Relaxed structures: Fm-3m NaCl(100) on R-3m Ba2NF(10-14)

2 cells of NaCl(100) on 1 of Ba2NF(10-14), with [011] along [1-210]; the film is strained by +2.1% and +1.3% in the plane and −0.4% along its normal. The learned potential PET-MAD placed the film on the substrate, for up to three pairs of terminations. DFT then relaxed up to 6 Å on each side of the interface, with the rest of the substrate held and the rest of the film rigid, and the same atoms of each slab alone.

The interface (16 Ba, 14 Cl, 8 F, 8 N and 14 Na atoms), relaxed in r2SCAN+rVV10:
60
Lattice="3.9768 0 0 0 8.0153 0 0 0 53.76" pbc="T T F"
Ba 0.005 0.511 7.066
Ba 3.97 4.147 7.292
F 2.002 6.34 7.254
N 1.993 2.205 7.414
F 0.005 0.23 9.861
Ba 1.984 2.364 9.956
N 0 4.272 9.976
Ba 1.987 6.12 10.08
Ba 0 4.276 12.779
Ba 0 0.039 12.94
F 1.988 2.158 12.86
N 1.988 6.165 12.86
Ba 1.988 6.249 15.602
N 0 0.123 15.682
F 0 4.131 15.682
Ba 1.988 2.012 15.763
Ba 0 0.207 18.425
N 1.988 2.096 18.505
F 1.988 6.104 18.505
Ba 0 3.985 18.585
Ba 1.988 2.18 21.247
F 0 0.061 21.328
N 0 4.069 21.328
Ba 1.988 5.958 21.408
Ba 3.975 4.145 24.09
N 1.985 6.003 24.14
F 1.985 2.022 24.237
Ba 3.973 7.905 24.217
N 3.969 0.058 26.863
Ba 1.985 6.126 26.909
Ba 1.982 1.839 26.996
F 3.969 3.981 27.004
Na 3.967 7.965 29.652
Cl 1.977 2.018 30.075
Na 3.965 3.973 30.098
Cl 1.976 5.907 30.066
Cl 3.962 7.953 32.736
Na 1.974 1.909 32.831
Cl 3.962 3.943 32.82
Na 1.974 5.977 32.824
Cl 1.973 1.937 35.573
Na 3.962 3.94 35.573
Cl 1.973 5.944 35.573
Na 3.962 7.948 35.573
Na 1.973 1.937 38.337
Cl 3.962 3.94 38.337
Na 1.973 5.944 38.337
Cl 3.962 7.948 38.337
Cl 1.973 1.937 41.1
Na 3.962 3.94 41.1
Cl 1.973 5.944 41.1
Na 3.962 7.948 41.1
Na 1.985 1.942 43.882
Cl 3.963 3.939 43.851
Na 1.985 5.949 43.882
Cl 3.963 7.946 43.851
Na 3.965 3.939 46.575
Na 3.965 7.947 46.575
Cl 1.976 1.933 46.677
Cl 1.976 5.941 46.677

The strained slab of Fm-3m NaCl(100) alone (14 Cl and 14 Na atoms), relaxed in r2SCAN+rVV10:
28
Lattice="3.9768 0 0 0 8.0153 0 0 0 30.24" pbc="T T F"
Cl 1.971 1.897 6.778
Cl 1.968 5.906 6.781
Na 3.958 3.903 6.885
Na 3.956 7.908 6.88
Na 1.973 1.899 9.562
Cl 3.956 3.9 9.603
Na 1.965 5.909 9.575
Cl 3.954 7.913 9.604
Cl 1.965 1.898 12.358
Na 3.954 3.901 12.358
Cl 1.965 5.905 12.358
Na 3.954 7.909 12.358
Na 1.965 1.898 15.121
Cl 3.954 3.901 15.121
Na 1.965 5.905 15.121
Cl 3.954 7.909 15.121
Cl 1.965 1.898 17.884
Na 3.954 3.901 17.884
Cl 1.965 5.905 17.884
Na 3.954 7.909 17.884
Cl 3.955 3.9 20.636
Cl 3.955 7.907 20.636
Na 1.977 1.903 20.667
Na 1.977 5.91 20.667
Na 3.957 3.9 23.36
Na 3.957 7.908 23.36
Cl 1.968 1.894 23.462
Cl 1.968 5.902 23.462
